Relaxed structures: Fm-3m NaI(110) on Cmce BaSiN2(010)

3 cells of NaI(110) on 2 of BaSiN2(010), with [1-1-2] along [001]; the film is strained by +1.3% and −3.1% in the plane and +0.6% along its normal. The learned potential PET-MAD placed the film on the substrate, for up to three pairs of terminations. DFT then relaxed up to 6 Å on each side of the interface, with the rest of the substrate held and the rest of the film rigid, and the same atoms of each slab alone.

The interface (32 Ba, 24 I, 64 N, 24 Na and 32 Si atoms), relaxed in r2SCAN+rVV10:
176
Lattice="0 7.5741 0 -11.1989 0 0 0 0 53.76" pbc="T T F"
Ba -8.394 0.371 7.269
Ba -2.795 0.371 7.269
Ba -11.195 3.434 7.262
Ba -5.595 3.434 7.262
N -5.6 0.67 7.977
N 0 0.67 7.977
N -8.398 3.132 7.978
N -2.798 3.132 7.978
N -9.798 5.685 8.064
N -6.998 5.688 8.061
N -4.199 5.685 8.064
N -1.398 5.688 8.061
Si -8.396 4.818 8.543
Si -2.797 4.818 8.543
Si -11.197 6.558 8.542
Si -5.598 6.558 8.542
Si -11.196 1.087 9.703
Si -5.597 1.087 9.703
Si -8.396 2.716 9.705
Si -2.796 2.716 9.705
N -9.796 1.901 10.266
N -6.998 1.9 10.267
N -4.196 1.901 10.266
N -1.398 1.9 10.267
N -8.396 4.391 10.276
N -2.797 4.391 10.276
N -11.197 6.987 10.273
N -5.598 6.987 10.273
Ba -11.198 4.317 10.998
Ba -5.598 4.317 10.998
Ba -8.395 7.06 10.996
Ba -2.796 7.06 10.996
Ba -5.599 0.492 12.945
Ba 0 0.492 12.945
Ba -8.399 3.295 12.945
Ba -2.8 3.295 12.945
N -8.399 0.611 13.661
N -2.8 0.611 13.661
N -5.599 3.176 13.661
N 0 3.176 13.661
N -9.799 5.681 13.71
N -6.999 5.681 13.71
N -4.2 5.681 13.71
N -1.4 5.681 13.71
Si -5.599 4.85 14.255
Si 0 4.85 14.255
Si -8.399 6.511 14.255
Si -2.8 6.511 14.255
Si -8.399 1.063 15.376
Si -2.8 1.063 15.376
Si -5.599 2.724 15.376
Si 0 2.724 15.376
N -9.799 1.893 15.921
N -6.999 1.893 15.921
N -4.2 1.893 15.921
N -1.4 1.893 15.921
N -5.599 4.398 15.97
N 0 4.398 15.97
N -8.399 6.963 15.97
N -2.8 6.963 15.97
Ba -8.399 4.279 16.686
Ba -2.8 4.279 16.686
Ba -5.599 7.082 16.686
Ba 0 7.082 16.686
Ba -8.399 0.492 18.63
Ba -2.8 0.492 18.63
Ba -5.599 3.295 18.63
Ba 0 3.295 18.63
N -5.599 0.611 19.346
N 0 0.611 19.346
N -8.399 3.176 19.346
N -2.8 3.176 19.346
N -9.799 5.681 19.396
N -6.999 5.681 19.396
N -4.2 5.681 19.396
N -1.4 5.681 19.396
Si -8.399 4.85 19.941
Si -2.8 4.85 19.941
Si -5.599 6.511 19.941
Si 0 6.511 19.941
Si -5.599 1.063 21.061
Si 0 1.063 21.061
Si -8.399 2.724 21.061
Si -2.8 2.724 21.061
N -9.799 1.893 21.606
N -6.999 1.893 21.606
N -4.2 1.893 21.606
N -1.4 1.893 21.606
N -8.399 4.398 21.656
N -2.8 4.398 21.656
N -5.599 6.963 21.656
N 0 6.963 21.656
Ba -5.599 4.279 22.371
Ba 0 4.279 22.371
Ba -8.399 7.082 22.371
Ba -2.8 7.082 22.371
Ba -5.598 0.526 24.3
Ba -0.009 0.475 24.32
Ba -2.793 3.24 24.317
Ba -8.406 3.329 24.305
N -4.202 5.648 24.91
N -2.772 0.529 24.966
N -5.684 3.205 24.981
N -8.472 0.666 25.117
N -11.088 3.157 25.107
N -1.395 5.592 25.078
N -7.01 5.763 25.077
N -9.806 5.71 25.245
Si -5.602 4.889 25.548
Si -2.817 6.428 25.558
Si -11.197 4.817 25.7
Si -8.395 6.568 25.697
Si -2.808 0.978 26.681
Si -5.616 2.78 26.71
Si -8.404 1.1 26.831
Si -11.184 2.703 26.816
N -4.21 1.874 27.086
N -1.403 1.821 27.172
N -5.533 4.468 27.246
N -7 1.958 27.318
N -2.88 6.875 27.268
N -0.079 4.363 27.435
N -8.312 7.007 27.425
N -9.796 1.906 27.517
Ba -8.221 4.345 28.037
Ba -0.152 7.085 28.01
Ba -2.935 4.027 28.094
Ba -5.477 7.219 28.071
Na -8.395 0.866 29.576
Na -11.051 3.189 29.628
I -2.111 1.197 30.717
I -5.595 4.048 30.694
I -9.717 5.954 30.889
Na -3.755 6.363 31.411
I -9.496 2.326 32.584
I -5.996 0.099 32.757
Na -3.975 2.483 32.926
Na -7.625 4.909 32.939
Na -0.225 7.493 32.992
I -1.946 4.847 33.076
Na -7.727 1.175 35.113
Na -0.077 3.578 35.144
I -2.091 1.138 35.218
I -5.82 3.687 35.223
I -9.512 6.179 35.226
Na -3.949 6.194 35.217
I -9.531 2.398 37.477
Na -3.932 2.398 37.477
Na -7.665 4.923 37.477
I -2.065 4.923 37.477
I -5.798 7.447 37.477
Na -0.199 7.447 37.477
Na -7.665 1.136 39.748
I -2.065 1.136 39.748
I -5.798 3.66 39.748
Na -0.199 3.66 39.748
I -9.531 6.185 39.748
Na -3.932 6.185 39.748
I -9.531 2.398 42.018
Na -3.932 2.398 42.018
Na -7.665 4.923 42.018
I -2.065 4.923 42.018
I -5.798 7.447 42.018
Na -0.199 7.447 42.018
I -2.064 1.143 44.241
I -5.797 3.667 44.241
I -9.53 6.192 44.241
Na -7.657 1.14 44.383
Na -0.192 3.664 44.383
Na -3.925 6.189 44.383
Na -3.934 2.407 46.318
Na -7.667 4.931 46.318
Na -0.201 7.456 46.318
I -9.527 2.402 46.598
I -2.061 4.926 46.598
I -5.794 7.451 46.598

The strained slab of Fm-3m NaI(110) alone (24 I and 24 Na atoms), relaxed in r2SCAN+rVV10:
48
Lattice="0 7.5741 0 -11.1989 0 0 0 0 30.24" pbc="T T F"
I -2.022 1.079 7.141
I -5.755 3.603 7.141
I -9.488 6.128 7.141
Na -7.628 1.082 7.445
Na -0.163 3.607 7.445
Na -3.896 6.132 7.445
Na -3.888 2.34 9.346
Na -7.62 4.865 9.346
Na -0.155 7.39 9.346
I -9.491 2.344 9.523
I -2.025 4.869 9.523
I -5.758 7.393 9.523
I -2.025 1.076 11.707
I -5.758 3.6 11.707
I -9.491 6.125 11.707
Na -7.626 1.075 11.767
Na -0.16 3.599 11.767
Na -3.893 6.124 11.767
I -9.491 2.335 13.979
Na -3.891 2.335 13.979
Na -7.624 4.86 13.979
I -2.025 4.86 13.979
I -5.758 7.384 13.979
Na -0.158 7.384 13.979
Na -7.624 1.073 16.249
I -2.025 1.073 16.249
I -5.758 3.597 16.249
Na -0.158 3.597 16.249
I -9.491 6.122 16.249
Na -3.891 6.122 16.249
I -9.491 2.335 18.52
Na -3.891 2.335 18.52
Na -7.624 4.86 18.52
I -2.025 4.86 18.52
I -5.758 7.384 18.52
Na -0.158 7.384 18.52
I -2.024 1.079 20.742
I -5.757 3.604 20.742
I -9.49 6.129 20.742
Na -7.617 1.077 20.885
Na -0.151 3.601 20.885
Na -3.884 6.126 20.885
Na -3.894 2.344 22.819
Na -7.627 4.868 22.819
Na -0.161 7.393 22.819
I -9.487 2.338 23.099
I -2.021 4.863 23.099
I -5.754 7.388 23.099
